Relaxed surfaces of Nb2MoGe2 (P4/mbm)

Miller indices refer to the conventional cell with roughly a = 6.8 Å, c = 3.5 Å. A slab's termination, or an adsorbate's site, needn't be the most stable one. Unless it was free, the lattice is the bulk crystal's, which may come from another functional.

A (211) slab (32 Ge, 16 Mo and 32 Nb atoms), relaxed in r2SCAN:
80
Lattice="9.8426 0 0 -4.5797 14.2971 0 0 0 24.0018" pbc="T T F"
Mo 1.655 0.626 7.885
Ge 4.454 3.214 8.063
Ge -1.637 6.96 8.09
Ge -2.733 10.389 8.085
Ge 1.036 14.154 8.08
Ge -0.563 1.97 8.239
Ge 2.118 9.03 8.444
Ge -3.861 12.595 8.379
Nb 3.632 13.716 8.44
Ge 3.379 5.441 8.529
Nb 0.966 6.433 8.469
Nb 6.049 5.533 8.734
Nb 4.292 10.548 8.727
Mo 1.843 11.69 8.736
Nb -1.213 12.919 8.737
Nb 1.754 3.203 8.811
Mo -0.812 4.513 8.816
Nb 6.646 2.145 9.09
Nb -0.581 9.24 9.115
Mo 3.996 1.238 9.79
Mo 6.675 8.395 9.762
Nb 3.747 7.493 10.23
Nb 1.096 0.339 10.339
Ge -0.057 11.377 10.509
Ge 7.175 4.175 10.62
Ge 8.299 0.702 10.676
Ge 1.095 7.819 10.66
Mo 4.317 12.394 10.688
Nb 4.452 4.12 10.804
Mo 1.715 5.261 10.801
Nb -1.211 6.446 10.787
Nb -2.78 11.29 10.808
Nb 1.424 13.647 10.8
Ge 4.935 9.846 11.062
Ge 2.31 2.717 11.221
Nb -0.414 3.039 11.199
Ge 5.92 6.344 11.216
Nb 2.17 10.186 11.15
Ge -1.296 13.494 11.287
Mo -0.659 9.275 11.938
Mo 6.606 2.088 12.064
Ge 2.663 12.166 12.714
Ge 0.026 5.019 12.786
Nb 6.361 8.324 12.803
Ge 3.636 8.646 12.781
Nb 3.776 1.177 12.852
Ge 1.011 1.518 12.94
Nb 8.726 0.073 13.194
Nb 7.157 4.917 13.215
Mo 4.231 6.102 13.2
Nb 1.494 7.243 13.198
Nb -0.058 12.013 13.201
Ge 4.851 3.545 13.342
Ge -2.352 10.661 13.326
Mo -2.95 13.266 13.314
Ge -1.229 7.188 13.382
Ge 1.423 14.283 13.493
Nb 4.851 11.024 13.663
Nb 2.199 3.87 13.772
Mo -0.729 2.968 14.24
Mo 1.95 10.125 14.212
Nb 6.527 2.123 14.887
Nb -0.7 9.219 14.912
Mo 6.758 6.85 15.186
Nb 4.193 8.16 15.191
Nb 1.655 0.815 15.275
Nb -0.103 5.83 15.268
Nb 2.58 12.741 15.264
Mo -0.476 13.971 15.266
Nb 4.98 4.93 15.533
Ge 2.567 5.923 15.473
Ge 3.828 2.333 15.558
Nb -2.265 11.944 15.562
Ge 5.228 13.065 15.623
Ge 6.509 9.394 15.763
Ge 8.679 0.974 15.917
Ge 7.584 4.403 15.911
Ge 1.493 8.149 15.939
Ge 0.331 11.506 15.922
Mo 4.291 10.737 16.117

A (211) slab with C added as an adsorbate (1 C, 32 Ge, 16 Mo and 32 Nb atoms), relaxed in r2SCAN with the first 41 atoms held:
81
Lattice="9.8426 0 0 -4.5797 14.2971 0 0 0 24.0018" pbc="T T F"
Mo 1.655 0.626 6.635
Ge 4.454 3.214 6.813
Ge -1.637 6.96 6.84
Ge -2.733 10.389 6.835
Ge 1.036 14.154 6.83
Ge -0.563 1.97 6.989
Ge -3.861 12.595 7.129
Nb 0.966 6.433 7.219
Ge 2.118 9.03 7.194
Nb 3.632 13.716 7.19
Ge 3.379 5.441 7.279
Nb 6.049 5.533 7.484
Nb 4.292 10.548 7.477
Mo 1.843 11.69 7.486
Nb -1.213 12.919 7.487
Nb 1.754 3.203 7.561
Mo -0.812 4.513 7.566
Nb 6.646 2.145 7.84
Nb -0.581 9.24 7.865
Mo 3.996 1.238 8.54
Mo 6.675 8.395 8.512
Nb 3.747 7.493 8.98
Nb 1.096 0.339 9.089
Ge -0.057 11.377 9.259
Ge 8.299 0.702 9.426
Ge 7.175 4.175 9.37
Ge 1.095 7.819 9.41
Mo 4.317 12.394 9.438
Nb -1.211 6.446 9.537
Nb 4.452 4.12 9.554
Mo 1.715 5.261 9.551
Nb -2.78 11.29 9.558
Nb 1.424 13.647 9.55
Ge 4.935 9.846 9.812
Nb -0.414 3.039 9.949
Nb 2.17 10.186 9.9
Ge 2.31 2.717 9.971
Ge 5.92 6.344 9.966
Ge -1.296 13.494 10.037
Mo -0.659 9.275 10.688
Mo 6.606 2.088 10.814
Ge 0.022 5.039 11.503
Nb 6.431 8.307 11.547
Ge 3.669 8.645 11.535
Ge 2.66 12.172 11.456
Ge 1.028 1.45 11.646
Nb 3.718 1.147 11.675
Mo 4.217 6.085 11.93
Nb 1.524 7.243 11.924
Nb 8.723 0.091 11.976
Nb 7.14 4.924 11.981
Nb -0.053 12.052 11.957
Ge 4.847 3.53 12.087
Ge -2.356 10.676 12.072
Mo -2.946 13.243 12.059
Ge 6.009 0 12.211
Ge -1.154 7.143 12.298
Nb 4.838 11.052 12.437
Nb 2.193 3.885 12.552
Mo -0.818 2.899 12.879
Mo 1.919 10.117 12.916
Nb -0.64 9.306 13.635
Nb 6.474 2.098 13.659
Mo 6.688 6.842 13.944
Nb 4.216 8.198 13.948
Mo -0.444 13.972 13.95
Nb 2.586 12.792 13.999
Nb 1.328 1.432 14.148
Nb 0.044 5.307 14.101
Ge 2.614 6.041 14.203
Ge 3.851 2.296 14.343
C 0.753 3.4 14.278
Nb 4.949 4.934 14.273
Nb -2.265 11.997 14.289
Ge 5.265 13.163 14.321
Ge 6.532 9.443 14.5
Ge 7.489 4.383 14.707
Ge 0.366 11.55 14.688
Ge 8.544 0.96 14.759
Ge 1.544 8.253 14.762
Mo 4.327 10.795 14.873

A (211) slab with C added as an adsorbate (1 C, 32 Ge, 16 Mo and 32 Nb atoms), relaxed in r2SCAN with the first 41 atoms held:
81
Lattice="9.8426 0 0 -4.5797 14.2971 0 0 0 24.0018" pbc="T T F"
Mo 1.655 0.626 6.635
Ge 4.454 3.214 6.813
Ge -1.637 6.96 6.84
Ge -2.733 10.389 6.835
Ge 1.036 14.154 6.83
Ge -0.563 1.97 6.989
Ge -3.861 12.595 7.129
Nb 0.966 6.433 7.219
Ge 2.118 9.03 7.194
Nb 3.632 13.716 7.19
Ge 3.379 5.441 7.279
Nb 6.049 5.533 7.484
Nb 4.292 10.548 7.477
Mo 1.843 11.69 7.486
Nb -1.213 12.919 7.487
Nb 1.754 3.203 7.561
Mo -0.812 4.513 7.566
Nb 6.646 2.145 7.84
Nb -0.581 9.24 7.865
Mo 3.996 1.238 8.54
Mo 6.675 8.395 8.512
Nb 3.747 7.493 8.98
Nb 1.096 0.339 9.089
Ge -0.057 11.377 9.259
Ge 8.299 0.702 9.426
Ge 7.175 4.175 9.37
Ge 1.095 7.819 9.41
Mo 4.317 12.394 9.438
Nb -1.211 6.446 9.537
Nb 4.452 4.12 9.554
Mo 1.715 5.261 9.551
Nb -2.78 11.29 9.558
Nb 1.424 13.647 9.55
Ge 4.935 9.846 9.812
Nb -0.414 3.039 9.949
Nb 2.17 10.186 9.9
Ge 2.31 2.717 9.971
Ge 5.92 6.344 9.966
Ge -1.296 13.494 10.037
Mo -0.659 9.275 10.688
Mo 6.606 2.088 10.814
Ge 2.63 12.169 11.489
Nb 3.752 1.185 11.596
Ge 0.019 5.007 11.553
Nb 6.368 8.282 11.637
Ge 3.676 8.628 11.575
Ge 1.004 1.495 11.671
Mo 4.118 6.042 11.838
Nb 8.713 0.074 11.95
Nb 1.534 7.219 11.922
Nb 7.139 4.949 12
Nb -0.063 12.028 11.956
Ge 4.854 3.541 12.099
Ge -1.176 7.194 12.092
Ge -2.356 10.661 12.078
Mo -2.962 13.256 12.057
Ge 5.977 0.007 12.185
Nb 4.838 11.049 12.351
Nb 2.191 3.816 12.501
Mo -0.733 2.94 12.967
Mo 2.119 10.156 13.103
Nb 6.514 2.105 13.644
Nb -0.733 9.21 13.659
Nb 1.62 0.793 14.017
Nb -0.116 5.829 14.038
Nb 4.243 7.916 14.035
Nb 2.554 12.94 14.027
Mo -0.441 13.958 14.007
Ge 2.514 5.836 14.139
Mo 7.063 6.938 14.081
Ge 3.798 2.305 14.32
Nb 4.951 4.916 14.325
Nb -2.196 12.008 14.31
Ge 6.446 9.529 14.38
Ge 5.206 12.986 14.396
Ge 7.612 4.329 14.637
Ge 1.472 8.107 14.644
Ge 8.697 0.947 14.651
Mo 3.926 10.663 14.741
Ge 0.384 11.493 14.671
C 5.455 6.725 15.138

A (211) slab with O added as an adsorbate (32 Ge, 16 Mo, 32 Nb and 1 O atoms), relaxed in r2SCAN with the first 41 atoms held:
81
Lattice="9.8426 0 0 -4.5797 14.2971 0 0 0 24.0018" pbc="T T F"
Mo 1.655 0.626 6.635
Ge 4.454 3.214 6.813
Ge -1.637 6.96 6.84
Ge -2.733 10.389 6.835
Ge 1.036 14.154 6.83
Ge -0.563 1.97 6.989
Ge -3.861 12.595 7.129
Nb 0.966 6.433 7.219
Ge 2.118 9.03 7.194
Nb 3.632 13.716 7.19
Ge 3.379 5.441 7.279
Nb 6.049 5.533 7.484
Nb 4.292 10.548 7.477
Mo 1.843 11.69 7.486
Nb -1.213 12.919 7.487
Nb 1.754 3.203 7.561
Mo -0.812 4.513 7.566
Nb 6.646 2.145 7.84
Nb -0.581 9.24 7.865
Mo 3.996 1.238 8.54
Mo 6.675 8.395 8.512
Nb 3.747 7.493 8.98
Nb 1.096 0.339 9.089
Ge -0.057 11.377 9.259
Ge 8.299 0.702 9.426
Ge 7.175 4.175 9.37
Ge 1.095 7.819 9.41
Mo 4.317 12.394 9.438
Nb -1.211 6.446 9.537
Nb 4.452 4.12 9.554
Mo 1.715 5.261 9.551
Nb -2.78 11.29 9.558
Nb 1.424 13.647 9.55
Ge 4.935 9.846 9.812
Nb -0.414 3.039 9.949
Nb 2.17 10.186 9.9
Ge 2.31 2.717 9.971
Ge 5.92 6.344 9.966
Ge -1.296 13.494 10.037
Mo -0.659 9.275 10.688
Mo 6.606 2.088 10.814
Ge 0.024 5.015 11.53
Nb 6.383 8.345 11.541
Ge 3.641 8.62 11.531
Ge 2.652 12.164 11.51
Nb 3.746 1.169 11.616
Ge 1.03 1.503 11.712
Mo 4.236 6.075 11.933
Nb 1.498 7.209 11.944
Nb 8.723 0.107 11.964
Nb 7.165 4.91 11.969
Nb -0.059 12.069 11.974
Ge 5.998 0.018 12.125
Ge 4.856 3.532 12.092
Ge -1.222 7.187 12.129
Ge -2.332 10.687 12.088
Mo -2.958 13.256 12.075
Nb 4.875 11.007 12.332
Nb 2.172 3.836 12.55
Mo -0.714 2.97 12.996
Mo 2.154 10.156 13.136
Nb 6.525 2.079 13.644
Nb -0.742 9.228 13.652
Nb 4.267 8.006 13.926
Nb -0.094 5.826 14.015
Mo 6.774 6.856 13.959
Nb 2.465 13.023 14.034
Mo -0.323 13.986 14.031
Nb 1.586 0.743 14.12
Ge 3.814 2.362 14.239
Ge 2.574 5.881 14.239
Nb 5.012 4.916 14.291
Ge 5.094 12.935 14.289
Nb -2.272 12.013 14.381
Ge 6.463 9.439 14.48
Ge 0.385 11.445 14.646
Ge 8.707 0.956 14.686
Ge 7.591 4.385 14.663
Ge 1.479 8.128 14.657
Mo 3.927 10.591 14.738
O -1.875 13.795 15.31

A (211) slab with O added as an adsorbate (32 Ge, 16 Mo, 32 Nb and 1 O atoms), relaxed in r2SCAN with the first 41 atoms held:
81
Lattice="9.8426 0 0 -4.5797 14.2971 0 0 0 24.0018" pbc="T T F"
Mo 1.655 0.626 6.635
Ge 4.454 3.214 6.813
Ge -1.637 6.96 6.84
Ge -2.733 10.389 6.835
Ge 1.036 14.154 6.83
Ge -0.563 1.97 6.989
Ge -3.861 12.595 7.129
Nb 0.966 6.433 7.219
Ge 2.118 9.03 7.194
Nb 3.632 13.716 7.19
Ge 3.379 5.441 7.279
Nb 6.049 5.533 7.484
Nb 4.292 10.548 7.477
Mo 1.843 11.69 7.486
Nb -1.213 12.919 7.487
Nb 1.754 3.203 7.561
Mo -0.812 4.513 7.566
Nb 6.646 2.145 7.84
Nb -0.581 9.24 7.865
Mo 3.996 1.238 8.54
Mo 6.675 8.395 8.512
Nb 3.747 7.493 8.98
Nb 1.096 0.339 9.089
Ge -0.057 11.377 9.259
Ge 8.299 0.702 9.426
Ge 7.175 4.175 9.37
Ge 1.095 7.819 9.41
Mo 4.317 12.394 9.438
Nb -1.211 6.446 9.537
Nb 4.452 4.12 9.554
Mo 1.715 5.261 9.551
Nb -2.78 11.29 9.558
Nb 1.424 13.647 9.55
Ge 4.935 9.846 9.812
Nb -0.414 3.039 9.949
Nb 2.17 10.186 9.9
Ge 2.31 2.717 9.971
Ge 5.92 6.344 9.966
Ge -1.296 13.494 10.037
Mo -0.659 9.275 10.688
Mo 6.606 2.088 10.814
Ge 0.033 5.012 11.535
Ge 2.649 12.176 11.515
Nb 3.785 1.178 11.597
Nb 6.347 8.306 11.57
Ge 3.638 8.643 11.555
Ge 1.003 1.508 11.683
Nb 8.677 0.098 11.932
Mo 4.234 6.096 11.946
Nb 1.501 7.229 11.932
Nb -0.068 12.007 11.939
Nb 7.158 4.907 11.964
Mo -2.952 13.262 12.034
Ge 4.855 3.54 12.096
Ge -1.228 7.174 12.116
Ge -2.373 10.648 12.063
Ge 1.416 14.279 12.241
Nb 4.836 11.024 12.356
Nb 2.205 3.858 12.532
Mo -0.728 2.967 12.986
Mo 1.927 10.123 12.958
Nb 6.539 2.101 13.646
Nb -0.73 9.193 13.65
Mo 6.775 6.837 13.93
Nb 1.678 0.831 14.012
Nb -0.108 5.82 14.016
Nb 4.167 8.203 13.996
Mo -0.466 13.965 14.011
Ge 5.236 13.107 14.142
Ge 2.572 5.923 14.218
Nb 2.505 12.709 14.207
Ge 3.848 2.323 14.318
Nb 4.98 4.932 14.282
Nb -2.33 11.914 14.289
Ge 6.5 9.36 14.509
Ge 0.217 11.469 14.627
Ge 8.727 1.013 14.701
Ge 7.582 4.393 14.66
Ge 1.464 8.127 14.669
Mo 4.383 10.835 14.948
O 3.058 11.848 15.874

A (211) slab (32 Ge, 16 Mo and 32 Nb atoms), relaxed in r2SCAN with the first 41 atoms held:
80
Lattice="9.8426 0 0 -4.5797 14.2971 0 0 0 24.0018" pbc="T T F"
Mo 1.655 0.626 6.635
Ge 4.454 3.214 6.813
Ge -1.637 6.96 6.84
Ge -2.733 10.389 6.835
Ge 1.036 14.154 6.83
Ge -0.563 1.97 6.989
Ge -3.861 12.595 7.129
Nb 0.966 6.433 7.219
Ge 2.118 9.03 7.194
Nb 3.632 13.716 7.19
Ge 3.379 5.441 7.279
Nb 6.049 5.533 7.484
Nb 4.292 10.548 7.477
Mo 1.843 11.69 7.486
Nb -1.213 12.919 7.487
Nb 1.754 3.203 7.561
Mo -0.812 4.513 7.566
Nb 6.646 2.145 7.84
Nb -0.581 9.24 7.865
Mo 3.996 1.238 8.54
Mo 6.675 8.395 8.512
Nb 3.747 7.493 8.98
Nb 1.096 0.339 9.089
Ge -0.057 11.377 9.259
Ge 8.299 0.702 9.426
Ge 7.175 4.175 9.37
Ge 1.095 7.819 9.41
Mo 4.317 12.394 9.438
Nb -1.211 6.446 9.537
Nb 4.452 4.12 9.554
Mo 1.715 5.261 9.551
Nb -2.78 11.29 9.558
Nb 1.424 13.647 9.55
Ge 4.935 9.846 9.812
Nb -0.414 3.039 9.949
Nb 2.17 10.186 9.9
Ge 2.31 2.717 9.971
Ge 5.92 6.344 9.966
Ge -1.296 13.494 10.037
Mo -0.659 9.275 10.688
Mo 6.606 2.088 10.814
Ge 0.034 5.014 11.533
Nb 6.386 8.331 11.542
Ge 2.643 12.152 11.511
Nb 3.761 1.182 11.6
Ge 3.644 8.651 11.55
Ge 1.009 1.52 11.693
Mo 4.244 6.094 11.941
Nb 1.516 7.211 11.938
Nb 8.719 0.077 11.958
Nb 7.169 4.917 11.972
Nb -0.057 12.038 11.952
Ge 4.859 3.537 12.093
Ge -1.207 7.19 12.13
Ge -2.343 10.673 12.079
Mo -2.945 13.276 12.069
Ge 5.988 0.004 12.177
Nb 4.876 11.055 12.351
Nb 2.202 3.86 12.534
Mo -0.717 2.98 12.994
Mo 2.189 10.172 13.198
Nb 6.538 2.104 13.637
Nb -0.698 9.238 13.638
Nb 4.294 8.007 13.928
Nb 1.647 0.799 14.032
Nb -0.084 5.825 14.016
Mo 6.791 6.852 13.957
Nb 2.561 12.988 14.04
Mo -0.432 13.979 14.008
Ge 2.587 5.88 14.246
Ge 3.823 2.328 14.299
Nb 5.017 4.903 14.294
Nb -2.208 11.979 14.315
Ge 5.221 13 14.384
Ge 6.506 9.422 14.49
Ge 1.481 8.109 14.647
Ge 8.714 0.964 14.658
Ge 7.602 4.389 14.669
Ge 0.387 11.513 14.652
Mo 4.047 10.645 14.754

A (211) slab with C added as an adsorbate (1 C, 32 Ge, 16 Mo and 32 Nb atoms), relaxed in r2SCAN with the first 41 atoms held:
81
Lattice="9.8426 0 0 -4.5797 14.2971 0 0 0 24.0018" pbc="T T F"
Mo 1.655 0.626 6.635
Ge 4.454 3.214 6.813
Ge -1.637 6.96 6.84
Ge -2.733 10.389 6.835
Ge 1.036 14.154 6.83
Ge -0.563 1.97 6.989
Ge -3.861 12.595 7.129
Nb 0.966 6.433 7.219
Ge 2.118 9.03 7.194
Nb 3.632 13.716 7.19
Ge 3.379 5.441 7.279
Nb 6.049 5.533 7.484
Nb 4.292 10.548 7.477
Mo 1.843 11.69 7.486
Nb -1.213 12.919 7.487
Nb 1.754 3.203 7.561
Mo -0.812 4.513 7.566
Nb 6.646 2.145 7.84
Nb -0.581 9.24 7.865
Mo 3.996 1.238 8.54
Mo 6.675 8.395 8.512
Nb 3.747 7.493 8.98
Nb 1.096 0.339 9.089
Ge -0.057 11.377 9.259
Ge 8.299 0.702 9.426
Ge 7.175 4.175 9.37
Ge 1.095 7.819 9.41
Mo 4.317 12.394 9.438
Nb -1.211 6.446 9.537
Nb 4.452 4.12 9.554
Mo 1.715 5.261 9.551
Nb -2.78 11.29 9.558
Nb 1.424 13.647 9.55
Ge 4.935 9.846 9.812
Nb -0.414 3.039 9.949
Nb 2.17 10.186 9.9
Ge 2.31 2.717 9.971
Ge 5.92 6.344 9.966
Ge -1.296 13.494 10.037
Mo -0.659 9.275 10.688
Mo 6.606 2.088 10.814
Ge 0.024 5.021 11.528
Nb 6.384 8.341 11.539
Ge 3.639 8.636 11.544
Ge 2.635 12.148 11.534
Nb 3.719 1.155 11.65
Ge 1.032 1.506 11.737
Mo 4.239 6.077 11.934
Nb 1.515 7.208 11.935
Nb 8.727 0.099 11.956
Nb 7.17 4.902 11.971
Nb -0.084 12.065 11.964
Mo -3.039 13.226 11.981
Ge 5.991 0.017 12.136
Ge 4.858 3.526 12.085
Ge -1.214 7.193 12.132
Ge -2.333 10.68 12.098
Nb 4.89 11.01 12.315
Nb 2.184 3.864 12.536
Mo -0.738 2.981 12.982
Mo 2.216 10.172 13.244
Nb 6.522 2.085 13.647
Nb -0.721 9.236 13.64
Nb 4.29 8.002 13.928
Nb -0.094 5.82 14.013
Mo 6.785 6.846 13.955
Nb 2.475 13.036 14.062
Mo -0.233 14.062 14.108
Nb 1.583 0.761 14.166
Ge 3.816 2.391 14.243
Ge 2.583 5.88 14.244
Ge 5.097 12.972 14.216
Nb 5.016 4.905 14.292
Nb -2.32 12.009 14.388
Ge 6.5 9.391 14.538
Ge 1.46 8.102 14.644
Ge 0.366 11.461 14.612
Ge 8.7 0.978 14.686
Ge 7.592 4.384 14.674
Mo 4.088 10.616 14.751
C -1.82 13.799 15.218

A (211) slab with C added as an adsorbate (1 C, 32 Ge, 16 Mo and 32 Nb atoms), relaxed in r2SCAN with the first 41 atoms held:
81
Lattice="9.8426 0 0 -4.5797 14.2971 0 0 0 24.0018" pbc="T T F"
Mo 1.655 0.626 6.635
Ge 4.454 3.214 6.813
Ge -1.637 6.96 6.84
Ge -2.733 10.389 6.835
Ge 1.036 14.154 6.83
Ge -0.563 1.97 6.989
Ge -3.861 12.595 7.129
Nb 0.966 6.433 7.219
Ge 2.118 9.03 7.194
Nb 3.632 13.716 7.19
Ge 3.379 5.441 7.279
Nb 6.049 5.533 7.484
Nb 4.292 10.548 7.477
Mo 1.843 11.69 7.486
Nb -1.213 12.919 7.487
Nb 1.754 3.203 7.561
Mo -0.812 4.513 7.566
Nb 6.646 2.145 7.84
Nb -0.581 9.24 7.865
Mo 3.996 1.238 8.54
Mo 6.675 8.395 8.512
Nb 3.747 7.493 8.98
Nb 1.096 0.339 9.089
Ge -0.057 11.377 9.259
Ge 8.299 0.702 9.426
Ge 7.175 4.175 9.37
Ge 1.095 7.819 9.41
Mo 4.317 12.394 9.438
Nb -1.211 6.446 9.537
Nb 4.452 4.12 9.554
Mo 1.715 5.261 9.551
Nb -2.78 11.29 9.558
Nb 1.424 13.647 9.55
Ge 4.935 9.846 9.812
Nb -0.414 3.039 9.949
Nb 2.17 10.186 9.9
Ge 2.31 2.717 9.971
Ge 5.92 6.344 9.966
Ge -1.296 13.494 10.037
Mo -0.659 9.275 10.688
Mo 6.606 2.088 10.814
Ge 0.031 5.036 11.5
Nb 6.446 8.321 11.537
Ge 2.639 12.154 11.518
Ge 1.026 1.449 11.648
Ge 3.667 8.663 11.563
Nb 3.717 1.158 11.671
Mo 4.25 6.092 11.94
Nb 1.544 7.21 11.916
Nb 8.705 0.107 12
Nb 7.155 4.919 11.979
Nb -0.057 12.052 11.951
Ge 4.861 3.528 12.09
Ge -2.342 10.687 12.072
Mo -2.936 13.256 12.056
Ge 5.992 0.011 12.166
Ge -1.141 7.147 12.27
Nb 4.897 11.097 12.343
Nb 2.207 3.884 12.54
Mo -0.802 2.91 12.876
Mo 2.259 10.209 13.265
Nb -0.668 9.303 13.607
Nb 6.496 2.086 13.662
Nb 4.312 8.049 13.941
Mo 6.737 6.845 13.964
Mo -0.415 13.99 13.956
Nb 0.064 5.338 14.097
Nb 2.541 13.006 14.053
Nb 1.334 1.447 14.154
Ge 2.654 5.974 14.235
Ge 3.863 2.297 14.345
C 0.767 3.416 14.275
Nb 4.997 4.895 14.294
Nb -2.235 12.035 14.289
Ge 5.244 13.13 14.306
Ge 6.534 9.461 14.469
Ge 7.522 4.37 14.701
Ge 1.469 8.125 14.657
Ge 0.381 11.542 14.656
Ge 8.586 0.988 14.79
Mo 4.131 10.722 14.761

A (211) slab with C added as an adsorbate (1 C, 32 Ge, 16 Mo and 32 Nb atoms), relaxed in r2SCAN with the first 41 atoms held:
81
Lattice="9.8426 0 0 -4.5797 14.2971 0 0 0 24.0018" pbc="T T F"
Mo 1.655 0.626 6.635
Ge 4.454 3.214 6.813
Ge -1.637 6.96 6.84
Ge -2.733 10.389 6.835
Ge 1.036 14.154 6.83
Ge -0.563 1.97 6.989
Ge -3.861 12.595 7.129
Nb 0.966 6.433 7.219
Ge 2.118 9.03 7.194
Nb 3.632 13.716 7.19
Ge 3.379 5.441 7.279
Nb 6.049 5.533 7.484
Nb 4.292 10.548 7.477
Mo 1.843 11.69 7.486
Nb -1.213 12.919 7.487
Nb 1.754 3.203 7.561
Mo -0.812 4.513 7.566
Nb 6.646 2.145 7.84
Nb -0.581 9.24 7.865
Mo 3.996 1.238 8.54
Mo 6.675 8.395 8.512
Nb 3.747 7.493 8.98
Nb 1.096 0.339 9.089
Ge -0.057 11.377 9.259
Ge 8.299 0.702 9.426
Ge 7.175 4.175 9.37
Ge 1.095 7.819 9.41
Mo 4.317 12.394 9.438
Nb -1.211 6.446 9.537
Nb 4.452 4.12 9.554
Mo 1.715 5.261 9.551
Nb -2.78 11.29 9.558
Nb 1.424 13.647 9.55
Ge 4.935 9.846 9.812
Nb -0.414 3.039 9.949
Nb 2.17 10.186 9.9
Ge 2.31 2.717 9.971
Ge 5.92 6.344 9.966
Ge -1.296 13.494 10.037
Mo -0.659 9.275 10.688
Mo 6.606 2.088 10.814
Ge 0.033 5.022 11.525
Nb 6.401 8.326 11.522
Ge 2.635 12.157 11.484
Nb 3.765 1.173 11.61
Ge 3.653 8.648 11.579
Ge 0.998 1.514 11.684
Nb 8.709 0.065 11.95
Mo 4.211 6.072 11.895
Nb -0.067 12.027 11.943
Nb 7.167 4.898 11.957
Nb 1.515 7.226 11.952
Ge 4.855 3.531 12.086
Ge -2.377 10.681 12.061
Mo -2.96 13.274 12.061
Ge -1.217 7.183 12.157
Ge 1.419 14.295 12.218
Nb 4.838 11.044 12.37
Nb 2.201 3.862 12.527
Mo -0.725 2.984 12.984
Mo 1.942 10.11 13.043
Nb 6.526 2.121 13.644
Nb -0.725 9.295 13.611
Mo 6.729 6.86 13.945
Nb 1.643 0.849 14.027
Nb -0.066 5.788 14.01
Nb 4.298 7.975 13.968
Nb 2.576 12.831 14.033
Mo -0.466 14.017 14.007
Ge 2.587 5.858 14.224
Ge 3.826 2.343 14.317
Nb 5.012 4.892 14.282
Nb -2.268 11.988 14.304
Ge 5.226 13.084 14.405
Ge 6.482 9.458 14.478
Ge 8.698 0.995 14.662
Ge 7.595 4.409 14.667
Ge 0.319 11.558 14.658
Ge 1.341 8.094 14.78
C 2.872 9.32 14.906
Mo 4.192 10.721 14.889
